Relaxed surfaces of LaTiSbO6 (P312)

Miller indices refer to the conventional cell with roughly a = 5.2 Å, c = 5.2 Å. A slab's termination, or an adsorbate's site, needn't be the most stable one. Unless it was free, the lattice is the bulk crystal's, which may come from another functional.

A (10-11) slab (3 La, 18 O, 3 Sb and 3 Ti atoms), relaxed in r2SCAN with the first 9 atoms held:
27
Lattice="5.2254 0 0 2.6127 6.8833 0 0 0 24.7557" pbc="T T F"
O 4.24 3.927 11.23
O 3.269 6.681 11.402
Ti 2.613 4.871 11.813
O 1.642 3.179 12.087
La 2.613 0.933 12.381
O 6.211 5.576 12.669
Sb 5.225 3.879 12.949
O 4.569 2.057 13.373
O 3.583 4.829 13.526
O 6.75 6.847 7.905
O 3.341 2.714 8.063
Ti 2.799 1.117 8.581
O 4.308 6.112 8.697
La 5.117 3.886 9.003
O 0.987 1.657 9.164
Sb 2.67 6.804 9.472
O 1.974 4.996 10
O 3.668 0.958 10.237
O 1.507 0.874 14.562
O 5.834 3.755 14.855
Ti 5.192 1.979 15.315
O 4.228 0.166 15.622
La 2.759 4.913 15.688
O 3.511 2.537 16.117
Sb 2.484 0.813 16.224
O 0.999 1.908 16.87
O 4.476 6.021 16.853

A (2-1-12) slab (6 La, 36 O, 6 Sb and 6 Ti atoms), relaxed in r2SCAN:
54
Lattice="7.3625 0 0 0 9.0507 0 0 0 27.3214" pbc="T T F"
O 7.054 0.067 7.97
O 1.875 7.383 8.703
O 1.881 1.644 8.831
La 3.538 0.013 9.181
Ti 0.191 1.398 9.224
Sb 0.066 7.641 9.181
O 5.463 7.358 9.319
O 5.376 1.617 9.427
O 4.865 4.539 9.643
O 7.354 3.002 10.318
O 0 6.076 10.356
O 0.312 0.015 10.535
Ti 5.343 5.973 10.683
Sb 5.406 3.009 10.765
La 1.749 4.524 10.968
O 3.474 6.27 11.201
O 3.475 2.811 11.304
O 3.363 0.028 11.525
O 5.781 4.533 11.998
O 5.555 7.306 12.284
O 5.554 1.777 12.358
Sb 3.653 7.529 12.727
Ti 3.638 1.551 12.751
La 7.154 9.024 12.965
O 1.701 7.377 13.115
O 1.7 1.639 13.161
O 1.376 4.514 13.328
O 4.023 9.039 13.993
O 3.698 2.852 14.206
O 3.699 6.165 14.161
La 5.607 4.499 14.356
Sb 1.746 3.003 14.594
Ti 1.761 6.076 14.571
O 7.206 2.78 15.038
O 7.208 6.302 14.964
O 6.98 0.008 15.324
O 2.036 4.553 15.796
O 1.924 7.336 16.018
O 1.925 1.744 16.12
La 3.65 -0.001 16.354
Ti 0.056 1.448 16.638
Sb 7.355 7.535 16.557
O 5.087 4.54 16.786
O 5.399 1.551 16.966
O 5.407 7.527 17.003
O 0.534 0.014 17.679
O 0.022 6.142 17.894
O 7.298 2.833 18.003
Sb 5.333 3.115 18.14
La 1.861 4.539 18.14
Ti 5.208 5.923 18.097
O 3.518 6.169 18.49
O 3.524 2.858 18.619
O 5.707 4.593 19.352

A (11-22) slab (6 La, 36 O, 6 Sb and 6 Ti atoms), relaxed in r2SCAN:
54
Lattice="7.3625 0 0 0 9.0507 0 0 0 25.4719" pbc="T T F"
O 6.378 0.073 7.601
O 5.887 2.652 8.087
O 1.444 2.851 8.118
O 5.757 6.647 8.072
O 1.323 6.258 8.166
Sb 0.148 1.511 8.291
Ti 0.133 7.508 8.347
La 3.969 8.929 8.307
O 1.45 9.035 8.294
O 4.23 4.515 9.601
La 1.782 4.554 9.747
O 4.038 1.59 9.84
Ti 5.464 3.018 9.828
Sb 5.458 6.051 9.909
O 3.94 7.359 9.909
O 6.997 1.626 10.157
O 6.704 4.538 10.168
O 6.996 7.408 10.156
O 2.388 9.027 11.528
O 2.173 2.825 11.688
O 2.162 6.208 11.734
Sb 3.645 1.485 11.807
O 5.096 2.807 11.82
O 5.087 6.234 11.843
Ti 3.588 7.523 11.906
La 7.291 9.039 11.969
O 4.867 9.013 12.125
O 0.532 4.487 13.347
La 5.47 4.513 13.503
O 0.312 1.709 13.629
Ti 1.811 2.997 13.566
O 3.237 1.683 13.738
Sb 1.753 6.01 13.665
O 0.303 7.332 13.652
O 3.226 7.35 13.784
O 3.011 4.502 13.944
O 6.058 0.013 15.304
O 5.765 2.883 15.316
O 5.765 6.151 15.315
Sb 7.303 1.525 15.563
O 1.458 2.833 15.563
O 1.361 6.116 15.632
Ti 7.297 7.544 15.644
La 3.617 0.029 15.724
O 1.168 9.041 15.871
Ti 5.265 2.982 17.124
La 1.43 4.404 17.165
O 3.949 4.51 17.178
Sb 5.251 6.037 17.181
O 4.076 1.733 17.305
O 7.004 2.122 17.4
O 6.875 7.178 17.384
O 3.955 7.376 17.354
O 6.384 4.598 17.871
